Relaxed surfaces of Hf2B2In (P-6m2)

Miller indices refer to the conventional cell with roughly a = 3.2 Å, c = 8.2 Å. A slab's termination, or an adsorbate's site, needn't be the most stable one. Unless it was free, the lattice is the bulk crystal's, which may come from another functional.

A (0001) slab (4 B, 4 Hf and 2 In atoms), relaxed in r2SCAN with the first 4 atoms held:
10
Lattice="3.1944 0 0 -1.5972 2.7664 0 0 0 29.171" pbc="T T F"
B 1.597 0.922 11.671
B 0 1.844 11.671
Hf 0 0 13.33
In 0 1.844 15.841
In 0 1.844 7.485
Hf 0 0 10.009
Hf 0 0 18.349
B 1.597 0.922 20.002
B 0 1.844 20.014
Hf 0 0 21.667

A (10-12) slab (12 B, 12 Hf and 6 In atoms), relaxed in r2SCAN with the first 10 atoms held:
30
Lattice="3.1944 0 0 0 10.0094 0 0 0 27.2952" pbc="T T F"
In 0 1.437 12.111
B 1.597 6.441 12.111
Hf 0 8.334 12.259
Hf 1.597 4.039 12.731
B 0 5.932 12.879
B 0 4.912 14.416
In 1.597 9.917 14.416
Hf 1.597 6.805 14.565
Hf 0 2.51 15.036
B 1.597 4.403 15.185
In 0 4.453 7.339
Hf 0 1.252 7.585
B 1.597 9.534 7.647
Hf 1.597 7.107 8.152
B 0 8.995 8.273
In 1.597 2.98 9.71
B 0 7.993 9.809
Hf 1.597 9.899 9.998
Hf 0 5.586 10.403
B 1.597 7.485 10.569
B 1.597 3.357 16.72
In 0 8.322 16.795
Hf 0 5.24 16.933
Hf 1.597 0.946 17.286
B 0 2.815 17.459
B 0 1.829 19.046
Hf 1.597 3.684 19.105
In 1.597 6.837 19.257
B 1.597 1.214 19.623
Hf 0 9.521 19.681

A (11-20) slab (14 B, 14 Hf and 7 In atoms), relaxed in r2SCAN:
35
Lattice="5.5328 0 0 0 8.3413 0 0 0 24.5831" pbc="T T F"
Hf 2.816 1.514 7.492
Hf 2.816 6.828 7.492
B 0.941 0 7.579
B 4.642 0 7.598
In 4.442 4.171 7.57
In 1.739 4.171 8.905
B 1.869 0 9.13
B 3.697 0 9.142
Hf 0.01 1.646 9.065
Hf 0.01 6.695 9.065
B 0.934 0 10.703
B 4.623 0 10.706
Hf 2.776 1.672 10.7
In 4.616 4.171 10.7
Hf 2.776 6.669 10.7
B 1.854 0 12.292
B 3.698 0 12.292
Hf 0.013 1.663 12.292
In 1.845 4.171 12.292
Hf 0.013 6.678 12.292
B 0.934 0 13.88
B 4.623 0 13.877
Hf 2.776 1.672 13.883
In 4.616 4.171 13.883
Hf 2.776 6.669 13.883
B 3.697 0 15.441
B 1.869 0 15.453
Hf 0.01 1.646 15.518
Hf 0.01 6.695 15.518
In 1.739 4.171 15.678
B 0.941 0 17.004
B 4.642 0 16.985
In 4.442 4.171 17.013
Hf 2.816 1.514 17.091
Hf 2.816 6.828 17.091

A (10-11) slab (12 B, 12 Hf and 6 In atoms), relaxed in r2SCAN with the first 12 atoms held:
30
Lattice="3.1944 0 0 1.5972 8.788 0 0 0 29.7947" pbc="T T F"
In 3.194 2.797 11.792
Hf 1.597 8.621 12.752
B 3.194 6.756 13.105
B 1.597 6.466 13.98
Hf 3.194 4.601 14.333
In 1.597 1.927 14.417
Hf 3.194 7.75 15.377
B 1.597 5.885 15.73
B 3.194 5.595 16.606
In 3.194 1.056 17.043
Hf 1.597 3.73 16.958
Hf 1.597 6.879 18.003
Hf 3.194 1.367 7.546
B 3.194 8.536 8.003
B 1.597 8.172 8.757
In 1.597 3.671 8.879
Hf 3.194 6.346 9.137
Hf 1.597 0.738 10.178
B 1.597 7.631 10.497
B 3.194 7.336 11.359
Hf 1.597 5.459 11.678
B 3.194 5.02 18.382
B 1.597 4.711 19.234
Hf 3.194 2.822 19.51
In 1.597 0.175 19.667
Hf 3.194 5.956 20.701
B 1.597 4.098 20.961
B 3.194 3.66 21.694
Hf 1.597 2.08 22.22
In 1.597 8.169 22.258

A (20-23) slab (18 B, 18 Hf and 9 In atoms), relaxed in r2SCAN with the first 19 atoms held:
45
Lattice="3.1944 0 0 1.5972 18.6329 0 0 0 25.9062" pbc="T T F"
B 3.194 16.579 10.889
Hf 1.597 14.683 10.976
Hf 3.194 8.954 11.215
B 1.597 7.057 11.302
In 3.194 2.091 11.921
B 3.194 6.647 12.128
Hf 1.597 4.751 12.214
B 3.194 15.758 12.54
Hf 1.597 17.654 12.454
In 1.597 10.792 13.16
B 1.597 15.347 13.366
Hf 3.194 13.451 13.453
Hf 1.597 7.721 13.692
B 3.194 5.825 13.779
In 1.597 0.859 14.398
B 1.597 5.415 14.604
Hf 3.194 3.518 14.691
Hf 3.194 16.422 14.931
B 1.597 14.526 15.017
Hf 3.194 1.259 7.528
B 3.194 18.22 7.743
In 1.597 13.166 8.058
B 1.597 17.747 8.428
Hf 3.194 15.879 8.553
Hf 1.597 10.024 8.683
B 3.194 8.304 8.934
In 1.597 3.354 9.182
B 1.597 7.848 9.62
Hf 3.194 5.971 9.79
Hf 1.597 0.266 10.031
B 1.597 16.977 10.082
In 3.195 12.008 10.572
In 3.195 9.577 15.622
B 3.194 14.087 15.81
Hf 1.597 12.205 15.88
Hf 3.194 6.465 16.21
B 1.597 4.583 16.291
B 3.195 4.042 16.953
In 1.597 18.315 16.999
Hf 1.598 2.374 17.207
Hf 1.597 15.172 17.318
B 3.194 13.324 17.485
In 1.597 8.446 18.072
B 1.597 12.811 18.158
Hf 3.195 11.139 18.437

A (10-13) slab (12 B, 12 Hf and 6 In atoms), relaxed in r2SCAN with the first 10 atoms held:
30
Lattice="3.1944 0 0 1.5972 11.7666 0 0 0 25.7859" pbc="T T F"
B 3.194 7.214 11.422
Hf 3.194 4.737 11.559
Hf 1.597 9.04 11.939
B 1.597 6.563 12.076
In 3.194 0.355 12.403
B 1.597 5.263 13.383
Hf 1.597 2.786 13.52
Hf 3.194 7.089 13.9
B 3.194 4.612 14.037
In 3.194 10.17 14.364
Hf 3.194 8.68 7.716
B 3.194 11.123 7.674
Hf 3.194 1.071 7.948
B 1.597 10.493 8.216
In 3.195 4.236 8.364
Hf 1.597 6.723 9.546
B 1.597 9.205 9.499
Hf 3.194 11.024 10.05
B 3.194 8.541 10.127
In 1.597 2.318 10.379
B 3.194 3.285 15.329
Hf 3.194 0.818 15.406
Hf 1.597 5.103 15.89
B 1.597 2.616 15.951
In 1.597 8.218 16.478
B 1.597 1.336 17.29
Hf 3.194 10.723 17.484
B 3.194 0.628 17.748
Hf 3.194 3.121 17.743
In 3.194 6.072 18.45

A (11-22) slab (14 B, 14 Hf and 7 In atoms), relaxed in r2SCAN:
35
Lattice="5.5328 0 0 0 8.932 0 0 0 25.136" pbc="T T F"
Hf 5.495 6.349 7.586
In 4.709 3.293 8.006
B 1.848 7.681 8.161
B 3.677 7.702 8.17
Hf 5.519 0.289 8.558
Hf 2.769 5.647 9.028
In 1.824 2.698 9.449
B 0.909 7.22 9.628
B 4.61 7.209 9.63
Hf 2.755 8.766 10.121
Hf 0.015 5.102 10.499
In 4.606 2.18 11
B 1.846 6.647 11.088
B 3.682 6.656 11.092
Hf 0 8.21 11.692
Hf 2.765 4.519 11.971
In 1.85 1.61 12.568
B 0.924 6.076 12.568
B 4.606 6.076 12.568
Hf 2.765 7.633 13.165
Hf 0 3.942 13.444
B 1.846 5.505 14.048
B 3.682 5.496 14.044
In 4.606 1.04 14.136
Hf 0.015 7.05 14.637
Hf 2.755 3.386 15.015
B 0.909 4.932 15.508
B 4.61 4.943 15.506
In 1.824 0.522 15.687
Hf 2.769 6.505 16.108
Hf 5.519 2.931 16.578
B 1.848 4.471 16.975
B 3.677 4.45 16.966
In 4.709 8.859 17.13
Hf 5.495 5.803 17.55

A (20-23) slab (18 B, 18 Hf and 9 In atoms), relaxed in r2SCAN with the first 15 atoms held:
45
Lattice="3.1944 0 0 1.5972 18.6329 0 0 0 25.5266" pbc="T T F"
In 1.597 10.792 11.215
B 1.597 15.347 11.422
Hf 3.194 13.451 11.508
Hf 1.597 7.721 11.748
B 3.194 5.825 11.834
In 1.597 0.859 12.454
Hf 3.194 3.518 12.747
B 1.597 5.415 12.66
Hf 3.194 16.422 12.986
B 1.597 14.526 13.073
In 3.194 9.559 13.692
B 3.194 14.115 13.898
Hf 1.597 12.219 13.985
Hf 3.194 6.489 14.225
B 1.597 4.593 14.311
In 1.597 3.229 7.411
Hf 3.194 6.001 7.807
B 1.597 7.697 7.837
Hf 1.598 0.101 7.998
B 1.597 17.04 8.284
In 3.198 12.014 8.631
B 3.195 16.581 8.971
Hf 3.194 8.877 9.096
Hf 1.598 14.698 9.067
B 1.597 6.986 9.425
In 3.195 2.063 9.89
B 3.194 6.628 10.21
Hf 1.597 4.714 10.298
B 3.195 15.76 10.605
Hf 1.597 17.678 10.568
In 1.597 18.25 14.971
B 3.194 4.157 15.109
Hf 1.597 2.272 15.156
B 3.195 13.304 15.519
Hf 1.597 15.213 15.462
In 1.598 8.346 16.314
B 1.597 12.907 16.294
Hf 1.597 5.223 16.625
Hf 3.195 11.034 16.63
B 3.194 3.367 16.783
B 1.597 2.834 17.438
In 3.194 17.094 17.498
Hf 3.194 1.162 17.72
B 1.597 12.231 17.882
Hf 3.195 13.864 17.905

A (11-21) slab (28 B, 28 Hf and 14 In atoms), relaxed in r2SCAN:
70
Lattice="5.5328 0 0 0 16.9856 0 0 0 25.9808" pbc="T T F"
In 1.647 4.021 7.654
Hf 0.064 6.698 8.002
Hf 2.728 15.205 8.035
B 1.893 8.16 8.378
B 3.728 8.172 8.366
B 0.907 16.635 8.373
B 4.614 16.619 8.366
Hf 2.752 1.196 8.511
Hf 0.071 9.68 8.552
In 4.495 3.771 8.955
In 1.814 12.286 8.954
Hf 2.797 6.283 9.527
Hf 0 14.764 9.566
B 0.948 7.887 9.898
B 4.654 7.886 9.887
B 1.839 16.395 9.903
B 3.672 16.4 9.898
Hf 5.519 1.04 10.102
Hf 2.793 9.517 10.122
In 4.58 11.993 10.465
In 1.851 3.463 10.671
Hf 0.029 5.946 11.112
Hf 2.767 14.463 11.113
B 1.872 7.587 11.433
B 3.716 7.592 11.432
B 0.908 16.101 11.436
B 4.607 16.093 11.433
Hf 0.025 9.225 11.746
Hf 2.763 0.734 11.76
In 1.845 11.702 12.137
In 4.611 3.182 12.23
Hf 2.792 5.654 12.681
Hf 5.523 14.145 12.669
B 0.946 7.291 12.99
B 4.634 7.291 12.99
B 1.83 15.784 12.99
B 3.685 15.784 12.99
Hf 5.523 0.438 13.312
Hf 2.792 8.928 13.3
In 1.845 2.881 13.843
In 4.611 11.401 13.751
Hf 0.025 5.358 14.235
Hf 2.763 13.849 14.221
B 1.872 6.995 14.548
B 3.716 6.991 14.549
B 0.908 15.467 14.545
B 4.607 15.475 14.548
Hf 2.767 0.12 14.867
Hf 0.029 8.637 14.868
In 1.851 11.12 15.309
In 4.58 2.59 15.516
Hf 2.793 5.065 15.858
Hf 5.519 13.543 15.878
B 0.948 6.696 16.082
B 4.654 6.697 16.093
B 1.839 15.174 16.078
B 3.672 15.168 16.083
Hf 0 16.805 16.415
Hf 2.797 8.3 16.454
In 1.814 2.296 17.026
In 4.495 10.812 17.026
Hf 0.071 4.903 17.429
Hf 2.752 13.387 17.47
B 1.893 6.422 17.603
B 3.728 6.411 17.615
B 0.907 14.933 17.607
B 4.614 14.949 17.615
Hf 2.728 16.363 17.946
Hf 0.064 7.884 17.979
In 1.647 10.561 18.327

A (11-21) slab (14 B, 14 Hf and 7 In atoms), relaxed in r2SCAN with the first 13 atoms held:
35
Lattice="5.5328 0 0 2.7664 8.4928 0 0 0 25.5085" pbc="T T F"
Hf 5.533 5.962 11.11
B 3.689 7.592 11.422
B 7.377 7.592 11.422
Hf 2.766 0.728 11.734
In 4.611 3.195 12.206
Hf 2.766 5.662 12.678
B 4.611 7.291 12.99
B 6.455 7.291 12.99
Hf 5.533 0.428 13.302
In 1.844 2.895 13.775
Hf 5.533 5.361 14.247
B 3.689 6.991 14.559
B 7.377 6.991 14.559
In 1.616 4.019 7.648
Hf 5.562 6.695 7.992
B 3.684 8.155 8.356
B 7.39 8.165 8.364
Hf 2.759 1.196 8.489
In 4.474 3.785 8.963
Hf 2.758 6.284 9.53
B 4.616 7.89 9.877
B 6.447 7.899 9.882
Hf 5.531 1.042 10.101
In 1.838 3.469 10.656
Hf 2.774 0.136 14.86
In 4.568 2.598 15.517
Hf 2.76 5.077 15.874
B 4.621 6.698 16.086
B 6.453 6.704 16.086
Hf 2.787 8.324 16.426
In 1.796 2.322 17.017
Hf 5.575 4.922 17.429
B 3.695 6.443 17.616
B 7.395 6.48 17.621
Hf 5.507 7.887 17.945

A (22-41) slab (26 B, 26 Hf and 13 In atoms), relaxed in r2SCAN with the first 25 atoms held:
65
Lattice="5.5328 0 0 2.7664 16.7588 0 0 0 25.0951" pbc="T T F"
In 1.844 3.847 10.68
Hf 5.533 6.347 10.919
B 1.844 7.999 11.077
B 3.689 7.999 11.077
Hf 5.533 9.65 11.235
In 7.377 12.151 11.475
Hf 5.533 14.651 11.714
B 3.689 16.302 11.872
B 7.377 16.302 11.872
Hf 2.766 1.195 12.03
In 4.611 3.695 12.27
Hf 2.766 6.195 12.509
B 4.611 7.847 12.667
B 6.455 7.847 12.667
Hf 2.766 9.498 12.825
In 4.611 11.998 13.065
Hf 2.766 14.498 13.304
B 4.611 16.15 13.462
B 6.455 16.15 13.462
Hf 5.533 1.043 13.62
In 1.844 3.543 13.86
Hf 5.533 6.043 14.099
B 1.844 7.694 14.257
B 3.689 7.694 14.257
Hf 5.533 9.346 14.415
In 1.639 4.106 7.634
Hf 5.565 6.791 7.747
B 1.863 8.287 7.986
B 3.695 8.295 7.97
Hf 5.57 9.806 8.028
In 7.211 12.446 8.37
Hf 5.568 15.104 8.539
Hf 2.761 1.363 8.768
B 3.68 16.588 8.762
B 7.398 16.6 8.775
In 4.49 3.977 8.963
Hf 2.77 6.523 9.302
B 4.625 8.148 9.513
B 6.452 8.147 9.524
Hf 2.765 9.789 9.603
In 4.507 12.324 9.681
Hf 2.756 14.821 10.1
B 4.615 16.456 10.307
B 6.45 16.466 10.315
Hf 5.531 1.36 10.381
In 7.338 11.859 14.826
Hf 5.532 14.354 14.938
B 3.689 16.002 15.013
B 7.391 16.002 15.027
Hf 2.766 0.876 15.248
In 4.502 3.377 15.653
Hf 2.756 5.916 15.744
B 4.618 7.544 15.806
B 6.448 7.55 15.804
Hf 2.777 9.192 15.99
In 4.563 11.72 16.307
Hf 2.808 14.341 16.514
B 4.638 15.855 16.554
B 6.463 15.853 16.574
Hf 5.575 0.592 16.794
In 1.668 3.264 16.982
Hf 5.569 5.903 17.299
B 3.688 7.439 17.356
B 1.856 7.465 17.354
Hf 5.504 8.9 17.546

A (22-43) slab (28 B, 28 Hf and 14 In atoms), relaxed in r2SCAN with the first 27 atoms held:
70
Lattice="5.5328 0 0 2.7664 17.357 0 0 0 25.8943" pbc="T T F"
B 1.844 7.135 11.028
B 3.689 7.135 11.028
Hf 2.766 13.999 11.338
In 4.611 2.686 11.412
Hf 5.533 8.73 11.486
B 4.611 15.593 11.796
B 6.455 15.593 11.796
Hf 2.766 5.1 12.105
In 1.844 11.144 12.18
Hf 2.766 17.188 12.254
B 4.611 6.694 12.563
B 6.455 6.694 12.563
In 1.844 2.245 12.947
Hf 5.533 13.558 12.873
Hf 2.766 8.289 13.021
B 3.689 15.152 13.331
B 7.377 15.152 13.331
Hf 5.533 4.659 13.64
In 4.611 10.703 13.715
Hf 5.533 16.747 13.789
B 1.844 6.253 14.098
B 3.689 6.253 14.098
Hf 2.766 13.117 14.408
In 4.611 1.804 14.482
Hf 5.533 7.848 14.556
B 4.611 14.712 14.866
B 6.455 14.712 14.866
Hf 5.5 6.523 7.573
In 4.394 12.358 7.699
B 1.852 7.906 8.023
B 3.677 7.921 8.031
In 4.685 3.53 8.296
Hf 5.522 9.46 8.299
Hf 2.795 15.009 8.299
B 4.621 16.439 8.804
B 6.451 16.432 8.792
In 7.238 12.004 8.995
Hf 5.524 0.603 9.06
Hf 2.769 5.958 9.071
B 4.611 7.56 9.531
B 6.444 7.568 9.527
In 1.823 3.071 9.755
Hf 5.525 14.46 9.79
Hf 2.757 9.171 9.872
B 3.68 16.04 10.288
B 7.384 16.03 10.281
Hf 5.549 5.541 10.59
Hf 2.766 0.276 10.668
In 4.595 11.552 10.652
Hf 2.755 4.221 15.237
Hf 2.784 16.309 15.305
In 1.794 10.253 15.424
B 4.611 5.817 15.6
B 6.442 5.81 15.604
Hf 5.527 12.691 16.003
In 1.822 1.424 16.146
Hf 2.77 7.412 16.074
B 3.686 14.291 16.36
B 7.387 14.288 16.361
Hf 5.521 3.898 16.827
Hf 5.549 15.886 16.832
In 4.554 9.841 16.888
B 3.676 5.439 17.098
B 1.846 5.46 17.106
Hf 2.809 12.402 17.542
In 4.688 0.971 17.611
Hf 5.493 6.836 17.56
B 4.629 13.942 17.865
B 6.46 13.907 17.859
Hf 2.741 15.317 18.316
